Relaxed structures: Fm-3m KCl(110) on R-3m RbTbS2(10-14)

4 cells of KCl(110) on 3 of RbTbS2(10-14), with [1-10] along [20-2-1]; the film is strained by +1.3% and −2.4% in the plane and −0.2% along its normal. The learned potential PET-MAD placed the film on the substrate, for up to three pairs of terminations. DFT then relaxed up to 6 Å on each side of the interface, with the rest of the substrate held and the rest of the film rigid, and the same atoms of each slab alone.

The interface (36 Cl, 36 K, 21 Rb, 42 S and 21 Tb atoms), relaxed in r2SCAN+rVV10:
156
Lattice="0 8.9391 0 -12.1858 0 0 0 0 51.84" pbc="T T F"
Rb -12.18 6.745 6.547
Rb -8.118 6.745 6.547
Rb -4.057 6.745 6.547
S -10.153 0.492 6.587
S -6.091 0.492 6.587
S -2.029 0.492 6.587
Tb -8.125 2.213 7.02
Tb -4.063 2.213 7.02
Tb -0.001 2.213 7.02
S -10.154 4.123 7.011
S -6.092 4.123 7.011
S -2.03 4.123 7.011
S -8.124 2.313 9.657
S -4.062 2.313 9.657
S 0 2.313 9.657
Tb -10.156 4.22 9.767
Tb -6.094 4.22 9.767
Tb -2.032 4.22 9.767
Rb -10.153 8.614 9.761
Rb -6.091 8.614 9.761
Rb -2.029 8.614 9.761
S -8.124 6.056 9.982
S -4.062 6.056 9.982
S 0 6.056 9.982
S -10.155 4.152 12.547
S -6.093 4.152 12.547
S -2.031 4.152 12.547
Rb -8.124 1.556 12.77
Rb -4.062 1.556 12.77
Rb 0 1.556 12.77
Tb -8.124 6.026 12.77
Tb -4.062 6.026 12.77
Tb 0 6.026 12.77
S -10.155 7.899 12.992
S -6.093 7.899 12.992
S -2.031 7.899 12.992
S -8.124 5.998 15.542
S -4.062 5.998 15.542
S 0 5.998 15.542
Rb -10.155 3.402 15.764
Rb -6.093 3.402 15.764
Rb -2.031 3.402 15.764
Tb -10.155 7.872 15.764
Tb -6.093 7.872 15.764
Tb -2.031 7.872 15.764
S -8.124 0.806 15.987
S -4.062 0.806 15.987
S 0 0.806 15.987
S -10.155 7.844 18.536
S -6.093 7.844 18.536
S -2.031 7.844 18.536
Tb -8.124 0.778 18.759
Tb -4.062 0.778 18.759
Tb 0 0.778 18.759
Rb -8.124 5.248 18.759
Rb -4.062 5.248 18.759
Rb 0 5.248 18.759
S -10.155 2.652 18.981
S -6.093 2.652 18.981
S -2.031 2.652 18.981
S -4.063 0.726 21.506
S -12.174 0.729 21.567
S -8.137 0.729 21.568
Tb -6.128 2.572 21.728
Tb -1.997 2.573 21.723
S -4.065 4.486 21.722
Rb -6.142 7.097 21.714
Rb -1.982 7.094 21.698
Tb -10.155 2.599 21.846
Rb -10.156 7.088 21.943
S -12.181 4.471 22.035
S -8.129 4.471 22.045
Tb -4.06 4.597 24.285
S -5.965 2.626 24.478
S -2.16 2.628 24.466
Rb -4.049 0.052 24.605
S -10.16 2.599 24.66
Tb -8.014 4.488 24.793
Tb -0.12 4.492 24.779
S -6.007 6.312 24.912
S -2.115 6.317 24.876
Rb -8.016 0.045 24.985
Rb -0.122 0.05 24.981
S -10.161 6.17 25.265
Cl -7.294 3.788 27.545
Cl -0.901 3.802 27.535
K -4.116 3.279 27.608
K -4.135 7.492 27.639
K -10.192 3.494 27.853
Cl -1.096 8.208 27.947
K -10.214 7.783 27.958
Cl -7.158 8.193 27.971
Cl -4.117 1.207 29.82
K -7.16 1.442 29.932
K -1.071 1.448 29.92
Cl -4.113 5.506 29.875
K -7.164 5.823 29.901
K -1.065 5.832 29.887
Cl -10.209 1.278 29.969
Cl -10.207 5.666 30.081
K -4.113 3.451 32.141
Cl -1.074 3.571 32.147
K -4.111 7.948 32.066
Cl -7.15 8.03 32.145
Cl -1.074 8.032 32.139
K -10.208 3.488 32.195
Cl -7.153 3.568 32.152
K -10.205 7.991 32.156
Cl -10.205 1.289 34.335
K -7.158 1.289 34.335
Cl -4.112 1.289 34.335
K -1.065 1.289 34.335
Cl -10.205 5.758 34.335
K -7.158 5.758 34.335
Cl -4.112 5.758 34.335
K -1.065 5.758 34.335
K -10.205 3.523 36.536
Cl -7.158 3.523 36.536
K -4.112 3.523 36.536
Cl -1.065 3.523 36.536
K -10.205 7.993 36.536
Cl -7.158 7.993 36.536
K -4.112 7.993 36.536
Cl -1.065 7.993 36.536
Cl -10.205 1.289 38.737
K -7.158 1.289 38.737
Cl -4.112 1.289 38.737
K -1.065 1.289 38.737
Cl -10.205 5.758 38.737
K -7.158 5.758 38.737
Cl -4.112 5.758 38.737
K -1.065 5.758 38.737
K -10.205 3.523 40.937
Cl -7.158 3.523 40.937
K -4.112 3.523 40.937
Cl -1.065 3.523 40.937
K -10.205 7.993 40.937
Cl -7.158 7.993 40.937
K -4.112 7.993 40.937
Cl -1.065 7.993 40.937
Cl -10.2 1.289 43.161
K -7.155 1.291 43.168
Cl -4.107 1.289 43.161
K -1.063 1.291 43.168
Cl -10.2 5.758 43.161
K -7.155 5.761 43.168
Cl -4.107 5.758 43.161
K -1.063 5.761 43.168
K -10.207 3.519 45.241
K -4.114 3.519 45.241
K -10.207 7.989 45.241
K -4.114 7.989 45.241
Cl -7.159 3.527 45.294
Cl -1.066 3.527 45.294
Cl -7.159 7.997 45.294
Cl -1.066 7.997 45.294

The strained slab of Fm-3m KCl(110) alone (36 Cl and 36 K atoms), relaxed in r2SCAN+rVV10:
72
Lattice="0 8.9391 0 -12.1858 0 0 0 0 30.72" pbc="T T F"
Cl -7.153 3.52 6.602
Cl -1.063 3.518 6.602
Cl -7.155 7.992 6.604
Cl -1.064 7.991 6.602
K -10.202 3.511 6.675
K -4.108 3.51 6.677
K -10.204 7.982 6.676
K -4.11 7.978 6.677
K -7.154 1.285 8.725
K -1.061 1.284 8.724
K -7.155 5.753 8.724
K -1.062 5.754 8.724
Cl -10.203 1.28 8.766
Cl -4.108 1.279 8.764
Cl -4.11 5.747 8.765
Cl -10.203 5.752 8.763
K -10.205 3.513 10.98
Cl -7.16 3.517 10.96
K -4.112 3.512 10.979
Cl -1.066 3.519 10.962
K -10.2 7.984 10.98
Cl -7.155 7.988 10.961
K -4.107 7.983 10.982
Cl -1.061 7.989 10.961
Cl -10.201 1.282 13.159
K -7.154 1.282 13.159
Cl -4.108 1.282 13.159
K -1.061 1.282 13.159
Cl -10.201 5.751 13.159
K -7.154 5.751 13.159
Cl -4.108 5.751 13.159
K -1.061 5.751 13.159
K -10.201 3.517 15.36
Cl -7.154 3.517 15.36
K -4.108 3.517 15.36
Cl -1.061 3.517 15.36
K -10.201 7.986 15.36
Cl -7.154 7.986 15.36
K -4.108 7.986 15.36
Cl -1.061 7.986 15.36
Cl -10.201 1.282 17.561
K -7.154 1.282 17.561
Cl -4.108 1.282 17.561
K -1.061 1.282 17.561
Cl -10.201 5.751 17.561
K -7.154 5.751 17.561
Cl -4.108 5.751 17.561
K -1.061 5.751 17.561
K -10.201 3.517 19.762
Cl -7.154 3.517 19.762
K -4.108 3.517 19.762
Cl -1.061 3.517 19.762
K -10.201 7.986 19.762
Cl -7.154 7.986 19.762
K -4.108 7.986 19.762
Cl -1.061 7.986 19.762
Cl -10.196 1.282 21.985
K -7.151 1.284 21.992
Cl -4.103 1.282 21.985
K -1.058 1.284 21.992
Cl -10.196 5.751 21.985
K -7.151 5.753 21.992
Cl -4.103 5.751 21.985
K -1.058 5.753 21.992
K -10.203 3.512 24.066
Cl -7.154 3.521 24.118
K -4.11 3.512 24.066
Cl -1.062 3.521 24.118
K -10.203 7.981 24.066
Cl -7.154 7.99 24.118
K -4.11 7.981 24.066
Cl -1.062 7.99 24.118
